Relaxed structures from a DFT study of P substituting for Al at the metastable form of the coincidence interface of IrAl(110) with O-terminated α-quartz SiO2(0001)

They can include metastable forms and reference structures, such as a clean host or a free molecule. Learned potentials proposed many of the starting structures, and made any amorphous part.

A slab (Al62Ir63O72PSi30), relaxed in r2SCAN with the first 38 atoms held:
228
Lattice="0 8.4671 0 -14.9678 0 0 0 0 36.99" pbc="T T F"
Si -12.256 1.557 15.006
Si -9.775 5.786 15.06
Si -14.774 5.717 15.226
Si -7.332 1.705 15.258
Si -2.222 1.683 15.301
Si -4.748 5.97 15.283
O -13.635 0.93 15.491
O -1.036 4.882 15.821
O -11.019 5.281 15.92
O -5.954 1.797 16.132
O -8.52 5.962 16.1
O -3.39 6.124 16.163
O -8.517 1.455 16.341
O -11.308 1.643 16.339
O -3.344 1.231 16.429
O -0.981 1.627 16.401
O -5.862 5.511 16.428
O -13.757 5.891 16.5
Al -14.227 0.885 17.113
Al -2.142 5.131 17.144
Al -4.931 0.855 17.307
Al -7.631 5.021 17.32
Al -10.831 0.613 17.726
Al -10.921 5.033 17.654
Al -1.972 0.691 17.846
Al -7.91 0.736 17.88
Al -13.835 4.81 17.919
Ir -12.252 2.88 18.032
Al -4.904 4.964 17.968
Ir -9.26 7.102 18.038
Ir -6.34 2.924 18.108
Ir -0.523 2.973 18.095
Ir -9.247 3.054 18.079
Ir -3.344 3.057 18.126
Ir -12.515 7.248 18.087
Ir -3.443 7.165 18.106
Ir -0.326 7.245 18.101
Ir -6.288 7.28 18.102
O -8.824 2.952 6.513
O -11.393 7.229 6.542
O -6.108 7.231 6.508
O -13.981 2.894 6.645
O -3.604 3.052 6.629
O -1.385 7.303 6.62
O -4.644 2.229 7.548
O -7.115 6.484 7.526
O -12.215 6.389 7.649
O -2.3 6.431 7.624
O -9.701 2.217 7.654
O -14.852 2.111 7.755
Si -8.729 3.464 8.044
Si -11.306 7.662 8.097
Si -6.169 7.697 8.055
Si -13.903 3.36 8.193
Si -3.754 3.427 8.194
Si -1.388 7.649 8.2
O -6.808 0.616 8.503
O -9.348 4.85 8.517
O -12.015 0.507 8.653
O -14.563 4.719 8.698
O -4.459 4.768 8.688
O -2.093 0.486 8.785
O -7.457 3.13 8.981
O -9.995 7.36 8.993
O -12.627 3.031 9.121
O -5.004 7.326 9.108
O -0.151 7.267 9.16
O -2.623 3.03 9.275
Si -6.963 1.739 9.644
Si -9.468 5.979 9.657
Si -12.073 1.657 9.779
Si -14.565 5.891 9.804
Si -4.511 5.943 9.785
Si -2.114 1.631 9.914
O -10.605 1.93 10.394
O -5.558 2.006 10.406
O -13.079 6.162 10.369
O -8.035 6.238 10.369
O -3.054 6.185 10.444
O -0.652 1.862 10.551
O -8.055 1.227 10.715
O -10.539 5.472 10.756
O -13.095 1.181 10.946
O -0.588 5.446 11.016
O -5.549 5.531 10.957
O -3.147 1.181 11.085
Si -9.486 1.391 11.432
Si -11.978 5.676 11.454
Si -7.045 5.704 11.535
Si -4.632 1.497 11.634
Si -2.057 5.716 11.63
Si -14.518 1.444 11.662
O -9.903 8.415 12.017
O -12.435 4.269 12.089
O -7.541 4.273 12.092
O -5.275 0.183 12.309
O -2.622 4.38 12.342
O -0.019 0.106 12.435
O -9.354 2.453 12.64
O -11.88 6.799 12.607
O -14.398 2.65 12.728
O -2.001 6.88 12.745
O -4.549 2.642 12.775
O -7.027 6.759 12.767
Si -10.858 7.891 13.216
Si -13.341 3.73 13.312
Si -8.477 3.651 13.255
Si -6.182 7.949 13.446
Si -3.589 3.736 13.458
Si -1.03 7.919 13.508
O -11.647 0.684 13.802
O -9.444 4.783 13.837
O -14.137 4.961 13.961
O -7.189 0.519 14.16
O -1.987 0.582 14.169
O -4.541 4.838 14.159
O -12.412 3.056 14.43
O -9.993 7.246 14.401
O -7.552 3.096 14.465
O -2.668 3.044 14.601
O -5.19 7.351 14.591
O -0.245 7.178 14.694
Ir -9.369 0.669 20.046
Al -13.835 2.769 19.973
Al -10.833 2.796 20.021
Ir -12.357 4.908 20.042
Al -10.86 7.021 19.957
Al -1.873 7.024 20.027
Ir -12.335 0.679 20.07
Ir -6.378 0.691 20.113
Ir -3.389 0.685 20.085
Ir -0.401 0.719 20.089
Al -7.858 2.805 20.065
Al -4.871 2.783 20.085
Al -1.903 2.818 20.116
Ir -9.371 4.923 20.074
Ir -6.381 4.918 20.097
Ir -3.374 4.941 20.133
Ir -0.379 4.914 20.073
Al -13.872 7.047 20.096
Al -7.858 7.014 20.056
Al -4.878 7.047 20.112
Al -13.844 0.696 22.122
Al -10.869 0.684 22.122
Al -7.872 0.683 22.148
Al -1.895 0.694 22.137
Al -13.863 4.916 22.109
Al -10.845 4.919 22.116
Al -4.879 0.688 22.172
Ir -12.356 2.806 22.158
Ir -9.362 2.782 22.18
Ir -6.375 2.797 22.219
Ir -3.394 2.803 22.215
Ir -0.378 2.797 22.192
Al -7.886 4.919 22.15
Al -4.884 4.921 22.158
Al -1.872 4.925 22.159
Ir -12.348 7.019 22.159
Ir -9.372 7.041 22.176
Ir -6.382 7.026 22.209
Ir -3.374 7.036 22.213
Ir -0.396 7.047 22.181
Ir -12.353 0.679 24.24
Ir -12.356 4.91 24.231
Al -13.853 7.035 24.249
Ir -9.366 0.678 24.279
Ir -6.381 0.665 24.299
Ir -3.383 0.684 24.287
Ir -0.386 0.678 24.265
Al -13.859 2.798 24.288
Al -10.861 2.794 24.273
Al -7.857 2.794 24.318
Al -1.878 2.797 24.29
Ir -9.366 4.91 24.266
Ir -6.38 4.912 24.292
Ir -3.381 4.908 24.28
Ir -0.379 4.919 24.26
Al -10.861 7.035 24.281
Al -7.887 7.03 24.311
Al -4.874 7.029 24.303
Al -1.877 7.037 24.321
Al -4.893 2.794 24.361
Al -13.842 0.704 26.348
Ir -12.346 2.787 26.336
Ir -12.382 7.044 26.329
Al -10.869 0.683 26.412
Al -7.866 0.688 26.448
Al -4.897 0.694 26.432
Al -1.876 0.673 26.398
Ir -9.365 2.801 26.369
Ir -6.395 2.806 26.445
Ir -3.352 2.801 26.403
Ir -0.416 2.815 26.388
Al -13.821 4.903 26.352
Al -10.886 4.922 26.355
Al -7.868 4.913 26.426
Al -4.862 4.907 26.411
Al -1.892 4.939 26.378
Ir -9.394 7.043 26.377
Ir -6.372 7.025 26.385
Ir -3.395 7.039 26.365
Ir -0.328 7.03 26.373
Ir -3.361 0.568 28.434
Ir -0.339 0.68 28.395
Ir -12.392 4.796 28.413
Ir -0.345 4.947 28.382
Ir -9.394 5.021 28.399
Ir -3.32 5.066 28.446
Ir -9.427 0.578 28.489
Ir -6.352 0.667 28.508
Ir -12.363 0.83 28.468
Ir -6.346 4.929 28.465
Al -13.927 2.797 28.588
Al -10.776 2.879 28.572
Al -11.065 6.968 28.558
Al -7.826 7.066 28.579
Al -1.776 7.057 28.55
Al -4.565 2.87 28.693
Al -4.908 7.031 28.687
Ir -13.763 7.111 28.804
Ir -8.067 2.751 28.933
Ir -1.887 2.801 28.856
P -6.34 2.175 30.242
Al -1.859 0.938 30.331
Al -7.944 4.729 30.331
Al -10.92 0.661 30.387
Al -1.829 4.633 30.375
Al -13.817 5.36 30.394

A slab (Al62Ir63O72PSi30), relaxed in r2SCAN with the first 38 atoms held:
228
Lattice="0 8.4671 0 -14.9678 0 0 0 0 36.99" pbc="T T F"
Si -12.256 1.557 15.006
Si -9.775 5.786 15.06
Si -14.774 5.717 15.226
Si -7.332 1.705 15.258
Si -2.222 1.683 15.301
Si -4.748 5.97 15.283
O -13.635 0.93 15.491
O -1.036 4.882 15.821
O -11.019 5.281 15.92
O -5.954 1.797 16.132
O -8.52 5.962 16.1
O -3.39 6.124 16.163
O -8.517 1.455 16.341
O -11.308 1.643 16.339
O -3.344 1.231 16.429
O -0.981 1.627 16.401
O -5.862 5.511 16.428
O -13.757 5.891 16.5
Al -14.227 0.885 17.113
Al -2.142 5.131 17.144
Al -4.931 0.855 17.307
Al -7.631 5.021 17.32
Al -10.831 0.613 17.726
Al -10.921 5.033 17.654
Al -1.972 0.691 17.846
Al -7.91 0.736 17.88
Al -13.835 4.81 17.919
Ir -12.252 2.88 18.032
Al -4.904 4.964 17.968
Ir -9.26 7.102 18.038
Ir -6.34 2.924 18.108
Ir -0.523 2.973 18.095
Ir -9.247 3.054 18.079
Ir -3.344 3.057 18.126
Ir -12.515 7.248 18.087
Ir -3.443 7.165 18.106
Ir -0.326 7.245 18.101
Ir -6.288 7.28 18.102
O -8.827 2.95 6.507
O -11.39 7.23 6.534
O -6.11 7.225 6.503
O -13.98 2.889 6.638
O -3.601 3.047 6.623
O -1.385 7.296 6.614
O -4.643 2.223 7.543
O -7.116 6.478 7.522
O -9.703 2.214 7.647
O -12.212 6.389 7.64
O -2.299 6.426 7.619
O -14.85 2.109 7.75
Si -8.731 3.46 8.038
Si -6.17 7.691 8.049
Si -11.304 7.661 8.09
Si -13.9 3.358 8.184
Si -3.754 3.422 8.188
Si -1.387 7.646 8.192
O -6.809 0.611 8.496
O -9.35 4.845 8.513
O -12.013 0.505 8.648
O -14.558 4.718 8.688
O -4.46 4.763 8.682
O -2.091 0.483 8.776
O -7.459 3.125 8.974
O -9.993 7.357 8.986
O -12.623 3.03 9.112
O -5.004 7.32 9.101
O -0.149 7.265 9.152
O -2.623 3.026 9.27
Si -6.963 1.734 9.637
Si -9.466 5.977 9.652
Si -12.071 1.657 9.772
Si -14.562 5.889 9.795
Si -4.51 5.938 9.778
Si -2.113 1.626 9.907
O -10.603 1.929 10.387
O -5.557 2.002 10.398
O -13.076 6.16 10.361
O -8.032 6.235 10.361
O -3.052 6.178 10.435
O -0.651 1.855 10.546
O -8.054 1.224 10.71
O -10.537 5.475 10.754
O -13.093 1.184 10.939
O -0.585 5.444 11.007
O -5.547 5.529 10.951
O -3.148 1.176 11.076
Si -9.485 1.391 11.427
Si -11.976 5.678 11.45
Si -7.043 5.705 11.529
Si -4.63 1.499 11.627
Si -2.052 5.719 11.623
Si -14.515 1.446 11.658
O -9.903 8.417 12.015
O -12.431 4.272 12.088
O -7.54 4.276 12.09
O -5.273 0.189 12.311
O -2.614 4.387 12.345
O -0.009 0.112 12.439
O -9.351 2.455 12.634
O -11.881 6.804 12.601
O -14.397 2.657 12.719
O -1.994 6.89 12.73
O -4.544 2.65 12.761
O -7.025 6.763 12.758
Si -10.858 7.893 13.213
Si -13.34 3.733 13.309
Si -8.476 3.652 13.253
Si -6.182 7.951 13.444
Si -3.585 3.739 13.455
Si -1.026 7.923 13.504
O -11.645 0.685 13.802
O -9.444 4.783 13.837
O -14.135 4.963 13.961
O -7.19 0.518 14.159
O -1.985 0.583 14.167
O -4.539 4.839 14.158
O -12.414 3.055 14.428
O -9.994 7.244 14.397
O -7.553 3.094 14.463
O -2.67 3.042 14.6
O -5.191 7.35 14.589
O -0.248 7.176 14.692
Ir -9.371 0.67 20.047
Al -13.834 2.769 19.975
Al -10.835 2.796 20.02
Ir -12.357 4.908 20.045
Al -10.862 7.022 19.957
Al -1.869 7.025 20.027
Ir -12.335 0.679 20.075
Ir -6.376 0.694 20.111
Ir -3.384 0.686 20.085
Ir -0.397 0.719 20.092
Al -7.858 2.808 20.063
Al -4.867 2.785 20.082
Al -1.897 2.818 20.116
Ir -9.374 4.924 20.073
Ir -6.38 4.921 20.093
Ir -3.368 4.942 20.133
Ir -0.374 4.913 20.076
Al -13.87 7.047 20.096
Al -7.858 7.017 20.054
Al -4.875 7.049 20.11
Al -13.837 0.696 22.131
Al -10.873 0.686 22.128
Al -7.874 0.687 22.142
Al -1.888 0.694 22.139
Al -13.86 4.914 22.116
Al -10.85 4.92 22.116
Al -7.888 4.923 22.141
Al -4.878 4.925 22.149
Al -4.873 0.69 22.167
Ir -12.354 2.806 22.167
Ir -9.367 2.786 22.177
Ir -6.372 2.803 22.21
Ir -3.387 2.803 22.214
Ir -0.371 2.795 22.199
Al -1.862 4.924 22.16
Ir -12.348 7.018 22.167
Ir -9.375 7.044 22.178
Ir -6.381 7.031 22.203
Ir -3.367 7.037 22.212
Ir -0.389 7.046 22.185
Ir -12.35 4.907 24.245
Ir -12.349 0.679 24.26
Ir -9.368 0.685 24.281
Ir -6.382 0.678 24.283
Ir -3.376 0.681 24.289
Ir -0.375 0.676 24.273
Al -13.848 2.795 24.302
Al -10.856 2.793 24.293
Al -7.865 2.8 24.287
Al -4.879 2.796 24.343
Al -1.873 2.796 24.297
Ir -9.372 4.915 24.258
Ir -6.377 4.92 24.277
Ir -3.375 4.909 24.276
Ir -0.371 4.915 24.269
Al -13.849 7.032 24.262
Al -10.865 7.04 24.288
Al -7.891 7.042 24.297
Al -4.87 7.037 24.29
Al -1.865 7.033 24.317
Ir -12.38 7.046 26.345
Al -13.851 0.696 26.395
Al -10.85 0.69 26.448
Al -7.872 0.686 26.44
Al -4.917 0.702 26.402
Al -1.847 0.674 26.387
Ir -12.333 2.778 26.36
Ir -9.323 2.822 26.377
Ir -6.396 2.822 26.41
Ir -3.35 2.792 26.413
Ir -0.397 2.812 26.394
Al -13.811 4.902 26.381
Al -10.888 4.922 26.375
Al -4.86 4.917 26.381
Al -1.887 4.93 26.384
Al -7.877 4.951 26.375
Ir -9.395 7.044 26.374
Ir -6.368 7.045 26.367
Ir -3.389 7.045 26.364
Ir -0.332 7.019 26.384
Ir -3.406 0.606 28.41
Ir -0.395 0.638 28.446
Ir -12.373 4.752 28.445
Ir -6.451 4.941 28.43
Ir -0.352 4.937 28.408
Ir -9.313 5.017 28.42
Ir -3.359 5.006 28.431
Ir -9.393 0.532 28.546
Ir -6.318 0.659 28.544
Ir -12.349 0.827 28.501
Al -1.823 7.032 28.548
Al -13.966 2.763 28.624
Al -10.704 2.855 28.584
Al -4.829 2.886 28.568
Al -11.056 6.927 28.571
Al -4.909 6.949 28.576
Al -7.822 7.076 28.596
Ir -13.752 7.093 28.803
Ir -7.968 2.676 28.864
Ir -1.896 2.782 28.852
P -7.903 4.437 30.192
Al -10.915 0.633 30.425
Al -1.982 0.976 30.42
Al -1.881 4.608 30.372
Al -13.794 5.352 30.4
Al -4.804 0.633 30.499

A slab (Al62Ir63O72PSi30), relaxed in r2SCAN with the first 38 atoms held:
228
Lattice="0 8.4671 0 -14.9678 0 0 0 0 36.99" pbc="T T F"
Si -12.256 1.557 15.006
Si -9.775 5.786 15.06
Si -14.774 5.717 15.226
Si -7.332 1.705 15.258
Si -2.222 1.683 15.301
Si -4.748 5.97 15.283
O -13.635 0.93 15.491
O -1.036 4.882 15.821
O -11.019 5.281 15.92
O -5.954 1.797 16.132
O -8.52 5.962 16.1
O -3.39 6.124 16.163
O -8.517 1.455 16.341
O -11.308 1.643 16.339
O -3.344 1.231 16.429
O -0.981 1.627 16.401
O -5.862 5.511 16.428
O -13.757 5.891 16.5
Al -14.227 0.885 17.113
Al -2.142 5.131 17.144
Al -4.931 0.855 17.307
Al -7.631 5.021 17.32
Al -10.831 0.613 17.726
Al -10.921 5.033 17.654
Al -1.972 0.691 17.846
Al -7.91 0.736 17.88
Al -13.835 4.81 17.919
Ir -12.252 2.88 18.032
Al -4.904 4.964 17.968
Ir -9.26 7.102 18.038
Ir -6.34 2.924 18.108
Ir -0.523 2.973 18.095
Ir -9.247 3.054 18.079
Ir -3.344 3.057 18.126
Ir -12.515 7.248 18.087
Ir -3.443 7.165 18.106
Ir -0.326 7.245 18.101
Ir -6.288 7.28 18.102
O -8.825 2.95 6.51
O -11.392 7.23 6.537
O -6.11 7.23 6.505
O -13.981 2.892 6.642
O -3.604 3.05 6.626
O -1.387 7.301 6.617
O -4.644 2.227 7.547
O -7.115 6.481 7.524
O -12.214 6.389 7.645
O -2.3 6.429 7.622
O -9.701 2.216 7.651
O -14.851 2.11 7.753
Si -8.729 3.462 8.041
Si -11.305 7.662 8.093
Si -6.169 7.695 8.051
Si -13.901 3.359 8.188
Si -3.754 3.425 8.191
Si -1.388 7.648 8.196
O -6.809 0.614 8.501
O -9.348 4.848 8.514
O -12.013 0.506 8.651
O -14.561 4.718 8.694
O -4.457 4.767 8.685
O -2.091 0.485 8.782
O -7.457 3.128 8.977
O -9.994 7.358 8.988
O -12.625 3.031 9.116
O -5.002 7.325 9.103
O -0.149 7.267 9.155
O -2.621 3.029 9.271
Si -6.963 1.737 9.64
Si -9.467 5.979 9.654
Si -12.072 1.657 9.775
Si -14.564 5.89 9.8
Si -4.51 5.942 9.781
Si -2.113 1.63 9.911
O -10.605 1.929 10.391
O -5.558 2.005 10.403
O -13.079 6.162 10.366
O -8.035 6.237 10.366
O -3.054 6.184 10.441
O -0.651 1.861 10.549
O -8.054 1.228 10.713
O -10.539 5.473 10.753
O -13.095 1.181 10.942
O -0.588 5.446 11.011
O -5.549 5.531 10.953
O -3.147 1.181 11.081
Si -9.486 1.392 11.43
Si -11.977 5.677 11.451
Si -7.044 5.705 11.532
Si -4.631 1.499 11.631
Si -2.055 5.718 11.627
Si -14.516 1.445 11.66
O -9.902 8.417 12.017
O -12.433 4.271 12.089
O -7.54 4.275 12.091
O -5.274 0.185 12.31
O -2.62 4.383 12.342
O -0.016 0.108 12.436
O -9.353 2.455 12.637
O -11.879 6.802 12.604
O -14.396 2.652 12.724
O -1.998 6.883 12.74
O -4.547 2.645 12.77
O -7.026 6.761 12.762
Si -10.858 7.892 13.215
Si -13.34 3.731 13.31
Si -8.476 3.652 13.254
Si -6.182 7.95 13.445
Si -3.587 3.737 13.457
Si -1.028 7.921 13.506
O -11.647 0.684 13.802
O -9.444 4.783 13.837
O -14.136 4.961 13.961
O -7.189 0.519 14.159
O -1.986 0.582 14.169
O -4.54 4.838 14.159
O -12.412 3.055 14.429
O -9.993 7.245 14.399
O -7.553 3.095 14.464
O -2.668 3.043 14.6
O -5.19 7.35 14.589
O -0.245 7.177 14.693
Ir -9.374 0.67 20.045
Al -13.835 2.767 19.976
Al -10.837 2.795 20.02
Ir -12.36 4.906 20.046
Al -10.864 7.021 19.957
Al -1.871 7.024 20.029
Ir -12.338 0.677 20.076
Ir -6.378 0.694 20.11
Ir -3.384 0.686 20.086
Ir -0.398 0.716 20.095
Al -7.859 2.807 20.062
Al -4.868 2.785 20.082
Al -1.897 2.817 20.117
Ir -9.377 4.923 20.071
Ir -6.38 4.921 20.091
Ir -3.369 4.941 20.134
Ir -0.375 4.912 20.079
Al -13.87 7.045 20.098
Al -7.86 7.016 20.053
Al -4.876 7.049 20.11
Al -13.84 0.692 22.136
Al -10.876 0.682 22.131
Al -7.879 0.686 22.14
Al -1.888 0.693 22.144
Al -13.86 4.912 22.12
Al -10.854 4.919 22.116
Al -7.89 4.924 22.135
Al -4.876 0.69 22.166
Ir -12.356 2.8 22.17
Ir -9.371 2.785 22.172
Ir -6.374 2.803 22.204
Ir -3.388 2.803 22.215
Ir -0.373 2.793 22.203
Al -4.881 4.926 22.151
Al -1.866 4.924 22.163
Ir -12.352 7.017 22.168
Ir -9.378 7.043 22.172
Ir -6.384 7.032 22.198
Ir -3.369 7.037 22.214
Ir -0.392 7.044 22.19
Ir -12.351 4.902 24.244
Ir -12.358 0.669 24.271
Ir -9.378 0.681 24.275
Ir -6.383 0.677 24.274
Ir -3.377 0.679 24.292
Ir -0.373 0.675 24.284
Al -13.845 2.792 24.306
Al -10.861 2.788 24.293
Al -7.872 2.797 24.274
Al -4.876 2.8 24.338
Al -1.883 2.797 24.297
Ir -9.37 4.914 24.252
Ir -6.384 4.922 24.27
Ir -3.377 4.916 24.282
Ir -0.376 4.913 24.273
Al -13.853 7.027 24.266
Al -10.868 7.036 24.288
Al -7.895 7.043 24.292
Al -4.881 7.037 24.291
Al -1.863 7.034 24.324
Ir -12.394 7.003 26.349
Al -13.836 0.69 26.426
Al -7.873 0.683 26.429
Al -4.925 0.705 26.401
Al -1.844 0.674 26.393
Ir -12.332 2.793 26.36
Ir -9.323 2.795 26.359
Ir -6.407 2.806 26.382
Ir -3.349 2.798 26.422
Ir -0.403 2.816 26.388
Al -13.835 4.884 26.385
Al -10.852 4.909 26.366
Al -7.887 4.939 26.384
Al -4.89 4.913 26.369
Al -1.886 4.928 26.4
Ir -3.395 7.05 26.366
Ir -0.342 7.007 26.398
Ir -9.4 7.059 26.37
Ir -6.382 7.053 26.369
Al -10.884 0.69 26.472
Ir -3.406 0.648 28.404
Ir -12.398 4.751 28.447
Ir -6.413 4.975 28.402
Ir -3.396 5.002 28.414
Ir -9.356 5.053 28.404
Ir -9.378 0.583 28.523
Ir -0.405 0.62 28.47
Ir -6.335 0.664 28.538
Ir -0.315 5.018 28.504
Al -1.879 7.05 28.549
Ir -12.365 0.983 28.585
Al -14.068 2.786 28.635
Al -10.626 2.897 28.591
Al -4.913 2.882 28.551
Al -11.008 6.993 28.558
Al -4.908 6.995 28.57
Al -7.84 7.079 28.638
Ir -7.918 2.771 28.847
Ir -1.863 2.817 28.849
Ir -13.617 7.192 28.817
P -13.66 5.507 30.226
Al -10.829 0.704 30.436
Al -2.009 1.01 30.426
Al -7.897 4.577 30.356
Al -1.99 4.631 30.359
Al -4.819 0.668 30.492

A slab (Al62Ir63O72PSi30), relaxed in r2SCAN with the first 38 atoms held:
228
Lattice="0 8.4671 0 -14.9678 0 0 0 0 36.99" pbc="T T F"
Si -12.256 1.557 15.006
Si -9.775 5.786 15.06
Si -14.774 5.717 15.226
Si -7.332 1.705 15.258
Si -2.222 1.683 15.301
Si -4.748 5.97 15.283
O -13.635 0.93 15.491
O -1.036 4.882 15.821
O -11.019 5.281 15.92
O -5.954 1.797 16.132
O -8.52 5.962 16.1
O -3.39 6.124 16.163
O -8.517 1.455 16.341
O -11.308 1.643 16.339
O -3.344 1.231 16.429
O -0.981 1.627 16.401
O -5.862 5.511 16.428
O -13.757 5.891 16.5
Al -14.227 0.885 17.113
Al -2.142 5.131 17.144
Al -4.931 0.855 17.307
Al -7.631 5.021 17.32
Al -10.831 0.613 17.726
Al -10.921 5.033 17.654
Al -1.972 0.691 17.846
Al -7.91 0.736 17.88
Al -13.835 4.81 17.919
Ir -12.252 2.88 18.032
Al -4.904 4.964 17.968
Ir -9.26 7.102 18.038
Ir -6.34 2.924 18.108
Ir -0.523 2.973 18.095
Ir -9.247 3.054 18.079
Ir -3.344 3.057 18.126
Ir -12.515 7.248 18.087
Ir -3.443 7.165 18.106
Ir -0.326 7.245 18.101
Ir -6.288 7.28 18.102
O -8.826 2.95 6.511
O -11.394 7.229 6.538
O -6.111 7.23 6.506
O -13.982 2.894 6.643
O -3.604 3.051 6.627
O -1.387 7.302 6.618
O -4.645 2.228 7.547
O -7.116 6.482 7.526
O -12.216 6.389 7.646
O -2.301 6.43 7.623
O -9.702 2.216 7.652
O -14.852 2.111 7.753
Si -8.73 3.463 8.041
Si -11.306 7.661 8.094
Si -6.17 7.695 8.052
Si -13.903 3.359 8.19
Si -3.754 3.426 8.191
Si -1.389 7.648 8.197
O -6.809 0.614 8.502
O -9.348 4.848 8.515
O -12.014 0.506 8.651
O -14.563 4.718 8.696
O -4.458 4.767 8.686
O -2.092 0.485 8.784
O -7.457 3.129 8.978
O -9.996 7.358 8.99
O -12.627 3.03 9.118
O -5.003 7.325 9.104
O -0.151 7.267 9.156
O -2.622 3.029 9.272
Si -6.963 1.738 9.641
Si -9.468 5.979 9.655
Si -12.074 1.657 9.776
Si -14.565 5.891 9.802
Si -4.511 5.943 9.782
Si -2.114 1.631 9.912
O -10.606 1.93 10.393
O -5.558 2.006 10.404
O -13.08 6.162 10.367
O -8.036 6.237 10.367
O -3.055 6.185 10.442
O -0.652 1.862 10.55
O -8.055 1.228 10.713
O -10.54 5.472 10.753
O -13.095 1.18 10.943
O -0.589 5.447 11.013
O -5.551 5.531 10.953
O -3.148 1.181 11.082
Si -9.487 1.392 11.431
Si -11.978 5.676 11.452
Si -7.045 5.705 11.533
Si -4.632 1.498 11.632
Si -2.057 5.717 11.628
Si -14.517 1.444 11.661
O -9.903 8.417 12.017
O -12.435 4.27 12.088
O -7.541 4.274 12.091
O -5.275 0.184 12.309
O -2.622 4.381 12.341
O -0.019 0.107 12.434
O -9.354 2.454 12.638
O -11.879 6.8 12.605
O -14.397 2.65 12.726
O -2 6.881 12.743
O -4.549 2.643 12.772
O -7.027 6.76 12.764
Si -10.858 7.892 13.215
Si -13.34 3.73 13.311
Si -8.477 3.651 13.254
Si -6.182 7.95 13.445
Si -3.588 3.737 13.457
Si -1.029 7.92 13.506
O -11.647 0.683 13.802
O -9.444 4.783 13.838
O -14.137 4.96 13.961
O -7.189 0.519 14.159
O -1.987 0.582 14.169
O -4.54 4.838 14.159
O -12.412 3.055 14.429
O -9.992 7.245 14.399
O -7.553 3.095 14.464
O -2.668 3.043 14.6
O -5.19 7.35 14.59
O -0.245 7.177 14.693
Ir -9.374 0.673 20.041
Al -13.837 2.768 19.975
Al -10.837 2.798 20.019
Ir -12.358 4.907 20.045
Al -10.862 7.021 19.958
Al -1.871 7.023 20.028
Ir -12.338 0.679 20.073
Ir -6.377 0.695 20.108
Ir -3.384 0.686 20.085
Ir -0.399 0.717 20.092
Al -7.858 2.811 20.062
Al -4.868 2.787 20.083
Al -1.897 2.817 20.116
Ir -9.374 4.923 20.072
Ir -6.38 4.923 20.096
Ir -3.372 4.941 20.136
Ir -0.377 4.912 20.077
Al -13.868 7.045 20.097
Al -7.86 7.016 20.055
Al -4.877 7.049 20.111
Al -13.841 0.693 22.132
Al -10.878 0.683 22.123
Al -7.876 0.688 22.134
Al -1.887 0.692 22.143
Al -13.859 4.912 22.117
Al -10.847 4.924 22.12
Al -7.89 4.928 22.148
Al -4.873 0.691 22.162
Ir -12.358 2.806 22.164
Ir -9.368 2.789 22.167
Ir -6.375 2.807 22.207
Ir -3.387 2.803 22.214
Ir -0.375 2.792 22.201
Al -4.885 4.926 22.16
Al -1.872 4.922 22.165
Ir -12.348 7.015 22.17
Ir -9.377 7.047 22.169
Ir -6.382 7.032 22.208
Ir -3.375 7.036 22.215
Ir -0.39 7.042 22.182
Ir -12.353 4.903 24.249
Ir -12.355 0.672 24.256
Ir -9.37 0.692 24.251
Ir -6.375 0.698 24.27
Ir -3.381 0.679 24.287
Ir -0.374 0.672 24.279
Al -13.854 2.785 24.304
Al -10.868 2.799 24.276
Al -7.875 2.814 24.293
Al -4.868 2.807 24.334
Al -1.881 2.791 24.306
Ir -9.37 4.92 24.257
Ir -6.385 4.91 24.3
Ir -3.386 4.911 24.288
Ir -0.375 4.906 24.264
Al -13.85 7.029 24.26
Al -10.851 7.036 24.308
Al -7.902 7.037 24.295
Al -4.892 7.033 24.306
Al -1.857 7.032 24.299
Ir -9.363 2.834 26.329
Ir -12.383 7.033 26.344
Ir -3.369 7.042 26.337
Ir -6.394 7.062 26.35
Al -13.831 0.679 26.439
Al -10.854 0.692 26.413
Al -7.857 0.691 26.352
Al -4.921 0.697 26.41
Al -1.859 0.673 26.392
Ir -12.351 2.759 26.357
Ir -6.379 2.825 26.423
Ir -3.371 2.785 26.425
Ir -0.405 2.79 26.401
Al -13.82 4.889 26.357
Al -10.868 4.915 26.394
Al -4.917 4.926 26.446
Al -1.886 4.914 26.363
Ir -0.336 7.016 26.377
Ir -9.376 7.066 26.383
Al -7.887 4.957 26.462
Ir -3.427 0.627 28.43
Ir -9.261 0.867 28.359
Ir -12.446 4.708 28.439
Ir -9.416 4.937 28.425
Ir -0.353 4.906 28.38
Ir -3.319 4.981 28.409
Al -4.776 6.985 28.409
Ir -0.418 0.624 28.46
Ir -6.406 0.658 28.516
Ir -12.227 0.751 28.524
Al -1.819 7.016 28.541
Al -13.943 2.69 28.621
Al -10.789 2.841 28.616
Al -7.865 2.902 28.597
Al -4.861 2.882 28.598
Ir -6.433 5.069 28.559
Al -11.174 6.834 28.582
Ir -13.807 7.068 28.797
Ir -1.894 2.781 28.877
Ir -8.643 7.125 29.436
P -6.52 6.992 30.124
Al -10.467 0.175 30.307
Al -1.993 0.967 30.439
Al -1.838 4.623 30.383
Al -13.856 5.336 30.403
Al -4.83 0.373 30.485
